Relaxed structures from a DFT study of acetic acid adsorbed on bare bixbyite In2O3(111)

They can include metastable forms and reference structures, such as a clean host or a free molecule. Learned potentials proposed many of the starting structures, and made any amorphous part.

A slab (C2H4In48O74), relaxed in r2SCAN+rVV10 with the first 40 atoms held:
128
Lattice="14.3236 0 0 -7.1618 12.4046 0 0 0 29" pbc="T T F"
O -0.072 6.263 5
O 1.769 9.211 5
O -1.705 9.331 5
O 3.417 6.011 5.369
O -3.668 6.436 5.37
O 0.243 12.359 5.369
O 10.505 0.03 5.508
O 8.788 2.981 5.468
O 1.933 3.287 5.507
O 5.347 3.3 5.468
O 7.343 6.12 5.468
O 9.039 9.083 5.508
In -0.003 8.268 5.784
In 6.966 1.944 5.857
In 9.152 5.06 5.857
In 5.36 5.396 5.857
In -1.804 5.543 5.966
In 3.259 8.071 5.965
In -1.462 11.191 5.966
In 10.611 2.016 6.104
In 3.6 2.203 6.105
In 1.517 5.307 6.093
In 7.268 8.181 6.105
In -3.327 8.433 6.094
In 1.802 11.065 6.093
In 0.326 2.225 6.333
In -5.4 11.005 6.333
In 5.066 11.575 6.333
O 1.904 0.682 6.372
O 12.775 1.308 6.37
O 6.798 10.41 6.373
O 5.116 0.781 6.595
O 11.085 4.04 6.595
O 5.277 7.579 6.595
O -0.346 4.232 6.854
O 3.665 9.989 6.854
O -3.326 10.585 6.854
O 1.596 7.308 7.069
O -1.633 7.364 7.07
O 0.03 10.133 7.069
O 7.217 2.191 7.96
O 5.455 5.051 7.96
O 8.796 5.147 7.951
O 10.521 1.809 8.229
O 3.475 2.387 8.232
O 7.49 8.204 8.235
O 1.942 4.861 8.359
O -3.904 8.298 8.368
O 1.965 11.633 8.374
O 0.306 1.984 8.46
O -5.592 11.14 8.467
O 5.278 11.674 8.473
In 2.044 0.827 8.804
In 5.352 1.297 8.756
In 12.583 1.355 8.833
In 10.53 3.984 8.752
In 5.605 7.126 8.755
In 6.857 10.218 8.844
In 0.003 4.126 8.965
In 7.162 4.138 8.974
In -3.564 10.335 8.973
In 3.569 10.331 8.984
In 1.74 6.908 9.117
In -2.039 7.436 9.13
In 0.278 10.447 9.119
In 8.723 1.143 9.175
In 3.793 4.284 9.192
In 8.978 6.977 9.186
O -0.289 6.252 9.448
O 1.844 9.002 9.509
O -1.573 9.548 9.546
O -1.933 3.39 9.58
O 5.178 9.031 9.585
O -3.25 12.394 9.579
O 6.827 0.059 9.733
O 10.83 5.864 9.698
O 3.801 6.459 9.714
O 5.517 3.116 9.987
O 8.864 3.211 9.984
O 7.103 6.073 9.989
O 1.593 0.917 10.85
O 12.726 0.949 10.883
O 7.147 10.52 10.896
O 0.346 4.018 11.085
O -3.838 10.148 11.075
O 3.476 10.671 11.11
O 9.086 0.692 11.32
O 9.215 7.496 11.336
O 3.239 4.227 11.355
O -1.903 7.494 11.412
In -0.325 6.014 11.591
O 1.539 6.958 11.583
In 2.063 9.099 11.644
In -1.838 9.571 11.733
O 0.3 10.259 11.699
In 7.141 0.078 11.829
In 10.738 6.075 11.837
In 3.711 6.25 11.845
In -3.907 12.263 11.783
In -1.522 2.952 11.861
In 5.365 9.587 11.861
In 11.074 0.183 11.99
In 1.795 2.729 11.98
In 8.662 9.468 12.014
In 8.98 2.883 12.085
In 5.177 3.198 12.084
In 7.366 6.326 12.088
In 7.153 12.393 12.166
O -1.931 4.962 12.448
O 3.81 8.233 12.443
O 3.659 1.821 12.547
O 6.998 2.128 12.469
O 8.986 4.974 12.472
O 5.542 5.277 12.472
O -1.884 11.707 12.469
O 10.906 2.242 12.596
O 6.935 8.309 12.603
O 0.071 1.994 12.95
O -5.457 11.351 12.959
O 5.393 11.442 12.953
H -1.963 11.484 13.49
O -2.871 9.108 13.607
C -2.946 9.87 14.643
O -2.301 10.929 14.784
H -4.876 9.931 15.454
H -4.061 8.378 15.723
C -3.922 9.457 15.704
H -3.609 9.829 16.676

A slab (C2H4In48O74), relaxed in r2SCAN+rVV10 with the first 40 atoms held:
128
Lattice="14.3236 0 0 -7.1618 12.4046 0 0 0 29" pbc="T T F"
O -0.072 6.263 5
O 1.769 9.211 5
O -1.705 9.331 5
O 3.417 6.011 5.369
O -3.668 6.436 5.37
O 0.243 12.359 5.369
O 10.505 0.03 5.508
O 8.788 2.981 5.468
O 1.933 3.287 5.507
O 5.347 3.3 5.468
O 7.343 6.12 5.468
O 9.039 9.083 5.508
In -0.003 8.268 5.784
In 6.966 1.944 5.857
In 9.152 5.06 5.857
In 5.36 5.396 5.857
In -1.804 5.543 5.966
In 3.259 8.071 5.965
In -1.462 11.191 5.966
In 10.611 2.016 6.104
In 3.6 2.203 6.105
In 1.517 5.307 6.093
In 7.268 8.181 6.105
In -3.327 8.433 6.094
In 1.802 11.065 6.093
In 0.326 2.225 6.333
In -5.4 11.005 6.333
In 5.066 11.575 6.333
O 1.904 0.682 6.372
O 12.775 1.308 6.37
O 6.798 10.41 6.373
O 5.116 0.781 6.595
O 11.085 4.04 6.595
O 5.277 7.579 6.595
O -0.346 4.232 6.854
O 3.665 9.989 6.854
O -3.326 10.585 6.854
O 1.596 7.308 7.069
O -1.633 7.364 7.07
O 0.03 10.133 7.069
O 7.211 2.207 7.958
O 5.459 5.051 7.961
O 8.811 5.154 7.973
O 10.514 1.827 8.234
O 3.472 2.384 8.236
O 7.486 8.191 8.238
O 1.939 4.864 8.363
O -3.918 8.286 8.371
O 1.975 11.637 8.357
O 0.31 1.984 8.465
O -5.593 11.137 8.463
O 5.273 11.684 8.465
In 2.045 0.821 8.829
In 5.342 1.289 8.754
In 12.579 1.365 8.823
In 10.535 4.015 8.779
In 5.609 7.12 8.765
In 6.849 10.219 8.818
In 0.005 4.13 8.968
In 7.157 4.142 8.992
In -3.584 10.329 8.97
In 3.576 10.333 8.967
In 1.739 6.905 9.115
In -2.054 7.433 9.124
In 0.302 10.447 9.113
In 8.71 1.138 9.151
In 3.794 4.281 9.193
In 8.963 6.971 9.221
O -0.308 6.271 9.468
O 1.874 8.994 9.481
O -1.573 9.539 9.476
O -1.932 3.406 9.572
O 5.179 9.034 9.571
O -3.252 12.372 9.583
O 6.828 0.062 9.699
O 3.802 6.454 9.713
O 10.835 5.899 9.794
O 5.513 3.11 9.995
O 8.864 3.208 9.991
O 7.078 6.055 10.04
O 1.636 0.914 10.879
O 12.722 0.977 10.874
O 7.125 10.591 10.852
O 0.354 4.027 11.082
O -3.845 10.074 11.09
O 3.488 10.684 11.089
O 9.046 0.636 11.316
O 9.111 7.477 11.331
O 3.243 4.229 11.356
O -1.846 7.609 11.536
In -0.316 6.024 11.604
O 1.548 6.954 11.568
In 2.084 9.092 11.614
In -1.771 9.674 11.616
O 0.358 10.265 11.578
In 7.038 0.057 11.825
In 3.704 6.255 11.844
In 5.334 9.645 11.832
In -1.529 2.977 11.851
In -3.842 12.244 11.854
In 11.079 0.185 11.976
In 1.804 2.73 11.987
In 8.966 2.712 12.036
In -3.541 6.267 11.964
In 8.606 9.506 11.957
In 5.17 3.212 12.092
In 0.001 0.017 12.156
In 7.289 6.435 12.167
O -1.936 4.99 12.42
O 3.808 8.242 12.434
O -1.895 11.586 12.446
O 6.972 2.108 12.477
O 8.989 4.821 12.461
O 5.529 5.294 12.502
O 3.669 1.836 12.585
O 10.904 2.223 12.603
O 6.869 8.427 12.572
O 0.064 2.018 12.946
O -5.462 11.353 12.948
O 5.396 11.477 12.953
H 8.939 5.005 13.418
O -3.96 7.218 13.9
O 8.258 6.524 14.279
C 9.268 7.234 14.549
H 8.685 9.109 15.315
C 9.165 8.2 15.693
H -4.178 8.463 16.08
H 8.522 7.795 16.472

A slab (C2H4In48O74), relaxed in r2SCAN+rVV10 with the first 40 atoms held:
128
Lattice="14.3236 0 0 -7.1618 12.4046 0 0 0 29" pbc="T T F"
O -0.072 6.263 5
O 1.769 9.211 5
O -1.705 9.331 5
O 3.417 6.011 5.369
O -3.668 6.436 5.37
O 0.243 12.359 5.369
O 10.505 0.03 5.508
O 8.788 2.981 5.468
O 1.933 3.287 5.507
O 5.347 3.3 5.468
O 7.343 6.12 5.468
O 9.039 9.083 5.508
In -0.003 8.268 5.784
In 6.966 1.944 5.857
In 9.152 5.06 5.857
In 5.36 5.396 5.857
In -1.804 5.543 5.966
In 3.259 8.071 5.965
In -1.462 11.191 5.966
In 10.611 2.016 6.104
In 3.6 2.203 6.105
In 1.517 5.307 6.093
In 7.268 8.181 6.105
In -3.327 8.433 6.094
In 1.802 11.065 6.093
In 0.326 2.225 6.333
In -5.4 11.005 6.333
In 5.066 11.575 6.333
O 1.904 0.682 6.372
O 12.775 1.308 6.37
O 6.798 10.41 6.373
O 5.116 0.781 6.595
O 11.085 4.04 6.595
O 5.277 7.579 6.595
O -0.346 4.232 6.854
O 3.665 9.989 6.854
O -3.326 10.585 6.854
O 1.596 7.308 7.069
O -1.633 7.364 7.07
O 0.03 10.133 7.069
O 7.221 2.193 7.954
O 5.464 5.054 7.954
O 8.809 5.159 7.956
O 10.513 1.809 8.23
O 3.466 2.383 8.24
O 7.497 8.204 8.231
O 1.937 4.866 8.361
O -3.908 8.299 8.377
O 1.975 11.64 8.367
O 0.3 1.981 8.465
O -5.598 11.162 8.477
O 5.279 11.677 8.468
In 10.515 3.989 8.746
In 5.341 1.291 8.757
In 12.575 1.355 8.813
In 5.61 7.127 8.753
In 6.854 10.216 8.813
In 2.028 0.849 8.891
In 0.005 4.129 8.967
In 7.164 4.134 8.966
In -3.586 10.343 8.979
In 3.575 10.331 8.971
In 1.742 6.905 9.119
In -2.037 7.438 9.126
In 0.305 10.452 9.119
In 8.709 1.138 9.188
In 3.804 4.288 9.178
In 8.979 6.981 9.194
O -0.307 6.265 9.496
O 1.877 8.992 9.477
O -1.573 9.534 9.483
O -1.953 3.398 9.558
O 5.188 9.034 9.575
O -3.278 12.391 9.607
O 6.815 0.06 9.71
O 10.854 5.879 9.718
O 3.811 6.471 9.701
O 5.533 3.114 9.975
O 8.864 3.215 9.98
O 7.114 6.075 9.985
O 12.75 0.963 10.873
O 7.146 10.524 10.862
O 1.591 0.992 10.965
O 0.305 3.967 11.068
O -3.834 10.095 11.101
O 3.496 10.678 11.088
O 9.039 0.672 11.337
O 3.287 4.255 11.304
O 9.217 7.493 11.354
In -0.285 5.998 11.64
O 1.564 6.946 11.555
O -1.883 7.571 11.582
In 2.092 9.091 11.611
In -1.761 9.656 11.621
O 0.363 10.254 11.571
In 7.052 0.079 11.843
In -1.598 2.985 11.769
In 10.739 6.082 11.846
In 3.726 6.255 11.841
In 5.358 9.591 11.842
In -3.826 12.262 11.864
In 11.062 0.189 11.969
In 8.636 9.479 11.986
In 1.872 2.847 12.07
In 8.948 2.876 12.08
In 5.204 3.221 12.079
In 7.372 6.327 12.089
In 7.159 12.355 12.113
O 3.818 8.237 12.438
O -1.874 11.577 12.448
O 3.729 1.832 12.539
O 6.993 2.142 12.481
O 10.883 2.253 12.53
O -1.925 4.984 12.473
O 8.993 4.974 12.47
O 5.558 5.295 12.475
O 6.927 8.318 12.576
O -5.46 11.354 12.943
O 5.395 11.449 12.925
O -0.141 1.948 13.031
O 1.164 3.621 13.883
C 0.232 2.7 14.264
H -1.047 4.143 14.286
O -0.929 3.301 14.752
H 1.564 1.132 14.881
C 0.719 1.691 15.284
H -0.083 1 15.541
H 1.039 2.225 16.177

A slab (C2H4In48O74), relaxed in r2SCAN+rVV10 with the first 40 atoms held:
128
Lattice="14.3236 0 0 -7.1618 12.4046 0 0 0 29" pbc="T T F"
O -0.072 6.263 5
O 1.769 9.211 5
O -1.705 9.331 5
O 3.417 6.011 5.369
O -3.668 6.436 5.37
O 0.243 12.359 5.369
O 10.505 0.03 5.508
O 8.788 2.981 5.468
O 1.933 3.287 5.507
O 5.347 3.3 5.468
O 7.343 6.12 5.468
O 9.039 9.083 5.508
In -0.003 8.268 5.784
In 6.966 1.944 5.857
In 9.152 5.06 5.857
In 5.36 5.396 5.857
In -1.804 5.543 5.966
In 3.259 8.071 5.965
In -1.462 11.191 5.966
In 10.611 2.016 6.104
In 3.6 2.203 6.105
In 1.517 5.307 6.093
In 7.268 8.181 6.105
In -3.327 8.433 6.094
In 1.802 11.065 6.093
In 0.326 2.225 6.333
In -5.4 11.005 6.333
In 5.066 11.575 6.333
O 1.904 0.682 6.372
O 12.775 1.308 6.37
O 6.798 10.41 6.373
O 5.116 0.781 6.595
O 11.085 4.04 6.595
O 5.277 7.579 6.595
O -0.346 4.232 6.854
O 3.665 9.989 6.854
O -3.326 10.585 6.854
O 1.596 7.308 7.069
O -1.633 7.364 7.07
O 0.03 10.133 7.069
O 7.229 2.193 7.95
O 5.458 5.052 7.957
O 8.807 5.153 7.951
O 10.519 1.812 8.232
O 3.469 2.384 8.237
O 7.489 8.199 8.228
O 1.934 4.865 8.364
O -3.912 8.301 8.375
O 1.974 11.648 8.358
O 0.305 1.986 8.469
O -5.6 11.166 8.477
O 5.283 11.684 8.469
In 10.514 3.993 8.739
In 5.345 1.288 8.754
In 12.58 1.36 8.797
In 5.584 7.117 8.775
In 6.851 10.206 8.793
In 2.037 0.854 8.883
In 0.017 4.13 8.973
In 7.163 4.132 8.968
In -3.589 10.345 8.98
In 3.572 10.336 8.965
In 1.757 6.902 9.136
In -2.041 7.438 9.12
In 0.306 10.452 9.115
In 8.711 1.141 9.183
In 3.807 4.292 9.189
In 8.972 6.98 9.184
O -1.946 3.405 9.549
O -0.319 6.249 9.487
O 1.876 9.001 9.464
O -1.574 9.534 9.48
O 5.182 9.04 9.56
O -3.276 12.394 9.617
O 6.821 0.058 9.71
O 10.849 5.88 9.709
O 3.805 6.454 9.76
O 5.551 3.089 9.974
O 8.873 3.216 9.983
O 7.12 6.073 9.972
O 7.146 10.5 10.844
O 12.759 0.988 10.87
O 1.591 0.997 10.961
O 0.294 3.953 11.116
O -3.838 10.095 11.103
O 3.495 10.695 11.073
O 9.051 0.689 11.336
O 3.286 4.191 11.264
O 9.207 7.484 11.347
O 1.518 6.965 11.518
In -0.317 6.021 11.628
O -1.905 7.579 11.58
In 2.096 9.088 11.598
In -1.762 9.663 11.615
O 0.365 10.261 11.571
In -1.611 3.005 11.74
In 7.059 0.074 11.839
In 10.722 6.078 11.836
In 5.349 9.571 11.828
In -3.83 12.263 11.875
In 11.067 0.187 11.954
In 3.659 6.191 11.983
In 8.634 9.463 11.982
In 7.162 12.326 12.048
In 1.868 2.845 12.084
In 8.952 2.869 12.081
In 5.194 3.2 12.071
In 7.357 6.311 12.078
O -1.943 4.98 12.447
O 5.584 5.252 12.441
O 3.814 8.246 12.4
O -1.877 11.581 12.45
O 6.993 2.124 12.491
O 8.995 4.962 12.474
O 3.697 1.828 12.611
O 10.906 2.247 12.569
O 6.928 8.31 12.576
O -5.472 11.348 12.933
O 5.408 11.455 12.905
O -0.047 1.934 13.019
O 1.568 3.998 13.925
H -0.074 2.049 13.976
O 3.003 5.729 14.015
C 2.208 4.908 14.535
C 1.986 5 16.022
H 0.927 4.888 16.249
H 2.375 5.933 16.419
H 2.508 4.164 16.494

A slab (C2H4In48O74), relaxed in r2SCAN+rVV10 with the first 40 atoms held:
128
Lattice="14.3236 0 0 -7.1618 12.4046 0 0 0 29" pbc="T T F"
O -0.072 6.263 5
O 1.769 9.211 5
O -1.705 9.331 5
O 3.417 6.011 5.369
O -3.668 6.436 5.37
O 0.243 12.359 5.369
O 10.505 0.03 5.508
O 8.788 2.981 5.468
O 1.933 3.287 5.507
O 5.347 3.3 5.468
O 7.343 6.12 5.468
O 9.039 9.083 5.508
In -0.003 8.268 5.784
In 6.966 1.944 5.857
In 9.152 5.06 5.857
In 5.36 5.396 5.857
In -1.804 5.543 5.966
In 3.259 8.071 5.965
In -1.462 11.191 5.966
In 10.611 2.016 6.104
In 3.6 2.203 6.105
In 1.517 5.307 6.093
In 7.268 8.181 6.105
In -3.327 8.433 6.094
In 1.802 11.065 6.093
In 0.326 2.225 6.333
In -5.4 11.005 6.333
In 5.066 11.575 6.333
O 1.904 0.682 6.372
O 12.775 1.308 6.37
O 6.798 10.41 6.373
O 5.116 0.781 6.595
O 11.085 4.04 6.595
O 5.277 7.579 6.595
O -0.346 4.232 6.854
O 3.665 9.989 6.854
O -3.326 10.585 6.854
O 1.596 7.308 7.069
O -1.633 7.364 7.07
O 0.03 10.133 7.069
O 7.219 2.212 7.954
O 5.464 5.049 7.954
O 8.837 5.178 7.976
O 10.517 1.823 8.23
O 3.467 2.395 8.23
O 7.494 8.202 8.237
O 1.923 4.878 8.371
O -3.913 8.29 8.361
O 1.965 11.631 8.363
O 0.309 1.983 8.463
O -5.595 11.131 8.466
O 5.277 11.68 8.466
In 5.606 7.13 8.749
In 2.048 0.818 8.825
In 5.346 1.298 8.752
In 12.577 1.36 8.817
In 10.536 4.013 8.773
In 6.849 10.219 8.832
In 0 4.128 8.958
In 7.166 4.143 8.978
In -3.566 10.33 8.988
In 3.567 10.338 8.975
In 1.742 6.917 9.122
In -2.063 7.418 9.082
In 0.272 10.435 9.14
In 8.717 1.141 9.163
In 3.793 4.285 9.19
In 8.973 6.993 9.231
O -0.333 6.292 9.512
O 1.857 8.999 9.494
O -1.931 3.406 9.558
O 5.174 9.034 9.575
O -1.576 9.442 9.613
O -3.251 12.38 9.557
O 6.827 0.058 9.679
O 3.812 6.456 9.696
O 10.867 5.919 9.819
O 5.515 3.118 9.99
O 8.873 3.23 9.98
O 7.088 6.074 9.995
O 1.625 0.904 10.874
O 12.71 0.964 10.868
O 7.12 10.538 10.882
O 0.361 3.989 11.063
O -3.853 10.109 11.078
O 3.482 10.692 11.091
O 9.044 0.707 11.318
O 3.231 4.227 11.335
O 9.184 7.477 11.366
O 1.602 6.935 11.537
In -0.231 5.95 11.617
In 2.067 9.115 11.63
O 0.357 10.316 11.607
In 7.061 0.116 11.812
In -1.539 2.95 11.84
In 3.708 6.264 11.829
In -1.808 9.76 11.791
In 5.345 9.619 11.857
In -3.865 12.26 11.87
In 11.048 0.202 11.975
In 1.801 2.717 11.991
In 10.585 5.951 11.997
O -1.443 7.689 12.004
In 8.629 9.492 11.989
In 8.927 2.847 12.079
In 5.148 3.211 12.092
In 7.301 6.345 12.097
In 14.307 0.004 12.16
O -1.936 4.977 12.347
O 3.804 8.257 12.44
O -1.894 11.738 12.403
O 6.957 2.157 12.473
O 8.841 4.915 12.513
O 5.5 5.297 12.495
O 3.638 1.855 12.614
O 10.882 2.268 12.574
O 6.908 8.335 12.607
H -1.922 7.477 12.837
O 0.05 2.012 12.941
O 5.373 11.475 12.947
O -5.49 11.359 12.952
O -2.988 9.342 13.711
O -3.341 7.137 13.819
C -3.588 8.343 14.174
H 8.696 8.255 14.774
C -4.664 8.557 15.2
H -4.716 9.6 15.499
H -4.487 7.903 16.054

A slab (C2H4In48O74), relaxed in r2SCAN+rVV10 with the first 40 atoms held:
128
Lattice="14.3236 0 0 -7.1618 12.4046 0 0 0 29" pbc="T T F"
O -0.072 6.263 5
O 1.769 9.211 5
O -1.705 9.331 5
O 3.417 6.011 5.369
O -3.668 6.436 5.37
O 0.243 12.359 5.369
O 10.505 0.03 5.508
O 8.788 2.981 5.468
O 1.933 3.287 5.507
O 5.347 3.3 5.468
O 7.343 6.12 5.468
O 9.039 9.083 5.508
In -0.003 8.268 5.784
In 6.966 1.944 5.857
In 9.152 5.06 5.857
In 5.36 5.396 5.857
In -1.804 5.543 5.966
In 3.259 8.071 5.965
In -1.462 11.191 5.966
In 10.611 2.016 6.104
In 3.6 2.203 6.105
In 1.517 5.307 6.093
In 7.268 8.181 6.105
In -3.327 8.433 6.094
In 1.802 11.065 6.093
In 0.326 2.225 6.333
In -5.4 11.005 6.333
In 5.066 11.575 6.333
O 1.904 0.682 6.372
O 12.775 1.308 6.37
O 6.798 10.41 6.373
O 5.116 0.781 6.595
O 11.085 4.04 6.595
O 5.277 7.579 6.595
O -0.346 4.232 6.854
O 3.665 9.989 6.854
O -3.326 10.585 6.854
O 1.596 7.308 7.069
O -1.633 7.364 7.07
O 0.03 10.133 7.069
O 7.218 2.183 7.965
O 5.453 5.051 7.96
O 8.792 5.145 7.952
O 10.516 1.809 8.234
O 3.475 2.387 8.23
O 7.494 8.203 8.235
O 1.939 4.87 8.355
O -3.889 8.308 8.382
O 1.977 11.643 8.366
O 0.309 1.982 8.464
O -5.593 11.134 8.468
O 5.272 11.676 8.47
In 2.048 0.822 8.82
In 5.352 1.289 8.757
In 12.583 1.357 8.835
In 10.528 3.982 8.751
In 5.607 7.126 8.755
In 6.853 10.22 8.834
In 0.007 4.128 8.969
In 7.16 4.133 8.978
In -3.56 10.339 8.992
In 3.568 10.336 8.987
In 1.732 6.92 9.123
In -2.032 7.449 9.141
In 0.273 10.483 9.066
In 8.725 1.145 9.205
In 3.79 4.283 9.181
In 8.98 6.98 9.19
O -0.289 6.261 9.453
O -1.931 3.395 9.577
O 1.787 9.036 9.562
O 5.17 9.032 9.575
O -1.526 9.569 9.603
O -3.249 12.383 9.558
O 6.854 0.05 9.738
O 10.826 5.863 9.687
O 3.792 6.474 9.704
O 5.517 3.107 9.99
O 8.866 3.208 9.994
O 7.1 6.071 9.988
O 1.631 0.911 10.87
O 12.711 0.95 10.884
O 7.126 10.536 10.884
O 0.349 4.029 11.087
O -3.87 10.101 11.095
O 3.478 10.669 11.11
O 3.241 4.229 11.334
O 9.204 7.492 11.343
O 9.025 0.678 11.374
O -1.932 7.503 11.4
In -0.331 6.029 11.597
O 1.555 6.944 11.581
In 2.132 9.059 11.677
In 10.734 6.065 11.824
In 3.721 6.241 11.835
In -1.888 9.598 11.776
In -3.848 12.26 11.846
In 7.028 0.175 11.876
In -1.524 2.957 11.855
In 5.371 9.605 11.865
In 11.052 0.187 12.001
In 1.797 2.73 11.982
In 8.625 9.485 12.006
In 8.974 2.896 12.101
In 5.159 3.226 12.092
In 7.368 6.333 12.089
O 0.409 10.18 12.114
In 14.319 0.001 12.164
O -1.88 11.658 12.329
O -1.931 4.965 12.445
O 6.985 2.211 12.502
O 8.987 4.982 12.48
O 5.542 5.295 12.474
O 3.861 8.211 12.457
O 3.656 1.854 12.591
O 10.9 2.248 12.582
O 6.928 8.317 12.598
O 0.065 2.004 12.944
O -5.465 11.361 12.951
O 5.387 11.457 12.953
H 0.194 10.09 13.14
O -2.153 9.08 13.844
O -0.198 9.942 14.527
C -1.342 9.48 14.749
C -1.831 9.384 16.165
H -2.309 8.42 16.332
H -2.594 10.152 16.311
H -1.02 9.543 16.869

A slab (C2H4In48O74), relaxed in r2SCAN+rVV10 with the first 40 atoms held:
128
Lattice="14.3236 0 0 -7.1618 12.4046 0 0 0 29" pbc="T T F"
O -0.072 6.263 5
O 1.769 9.211 5
O -1.705 9.331 5
O 3.417 6.011 5.369
O -3.668 6.436 5.37
O 0.243 12.359 5.369
O 10.505 0.03 5.508
O 8.788 2.981 5.468
O 1.933 3.287 5.507
O 5.347 3.3 5.468
O 7.343 6.12 5.468
O 9.039 9.083 5.508
In -0.003 8.268 5.784
In 6.966 1.944 5.857
In 9.152 5.06 5.857
In 5.36 5.396 5.857
In -1.804 5.543 5.966
In 3.259 8.071 5.965
In -1.462 11.191 5.966
In 10.611 2.016 6.104
In 3.6 2.203 6.105
In 1.517 5.307 6.093
In 7.268 8.181 6.105
In -3.327 8.433 6.094
In 1.802 11.065 6.093
In 0.326 2.225 6.333
In -5.4 11.005 6.333
In 5.066 11.575 6.333
O 1.904 0.682 6.372
O 12.775 1.308 6.37
O 6.798 10.41 6.373
O 5.116 0.781 6.595
O 11.085 4.04 6.595
O 5.277 7.579 6.595
O -0.346 4.232 6.854
O 3.665 9.989 6.854
O -3.326 10.585 6.854
O 1.596 7.308 7.069
O -1.633 7.364 7.07
O 0.03 10.133 7.069
O 7.21 2.205 7.952
O 5.45 5.047 7.952
O 8.809 5.158 7.954
O 10.524 1.809 8.241
O 3.462 2.386 8.231
O 7.495 8.201 8.232
O 1.924 4.87 8.37
O -3.911 8.296 8.367
O 1.976 11.648 8.364
O 0.289 1.974 8.478
O -5.594 11.137 8.468
O 5.288 11.676 8.469
In 5.606 7.111 8.741
In 2.04 0.825 8.823
In 5.34 1.292 8.752
In 10.532 3.98 8.757
In 6.86 10.217 8.821
In 12.573 1.329 8.899
In -0.008 4.13 8.975
In 7.157 4.139 8.964
In -3.578 10.336 8.972
In 3.578 10.346 8.971
In 1.734 6.919 9.122
In -2.048 7.444 9.119
In 0.309 10.459 9.12
In 8.702 1.153 9.171
In 3.785 4.282 9.184
In 8.978 6.975 9.188
O -0.314 6.278 9.479
O 1.889 9.006 9.496
O -1.567 9.535 9.477
O -1.935 3.367 9.61
O 5.187 9.015 9.552
O -3.262 12.38 9.577
O 6.81 0.063 9.699
O 10.859 5.872 9.711
O 3.801 6.455 9.706
O 5.505 3.12 9.98
O 8.855 3.238 9.973
O 7.1 6.071 9.981
O 1.623 0.911 10.873
O 7.106 10.553 10.882
O 12.671 0.878 10.98
O 0.336 4.044 11.091
O -3.838 10.092 11.089
O 3.569 10.686 11.086
O 8.99 0.724 11.297
O 3.226 4.228 11.341
O 9.213 7.495 11.334
In -0.326 6.053 11.617
O 1.542 6.982 11.576
O -1.907 7.594 11.568
In 2.11 9.141 11.64
In -1.76 9.672 11.611
O 0.367 10.281 11.56
In 7.039 0.099 11.837
In 10.724 6.071 11.842
In 3.687 6.245 11.834
In 5.369 9.504 11.757
In -3.831 12.245 11.844
In -1.542 2.967 11.866
In 10.916 0.215 12.039
In 1.797 2.739 11.972
In 8.621 9.487 11.972
In 8.925 2.905 12.075
In 5.157 3.215 12.083
In 7.353 6.313 12.082
In 0.034 0.025 12.181
O 3.817 8.222 12.435
O -1.883 11.591 12.437
O 6.959 2.162 12.476
O 10.868 2.334 12.536
O -1.93 4.999 12.45
O 8.967 4.991 12.485
O 5.519 5.292 12.468
O 3.657 1.837 12.568
O 6.929 8.294 12.564
O 0.068 2.026 12.938
O -5.447 11.345 12.938
O 5.603 11.22 13.058
O 3.561 11.767 13.931
C 4.846 11.473 14.274
H 4.558 9.384 14.698
O 12.657 0.181 14.867
H 12.011 0.897 14.867
C 4.957 10.271 15.191
H 6 10.103 15.455
H 4.383 10.466 16.096
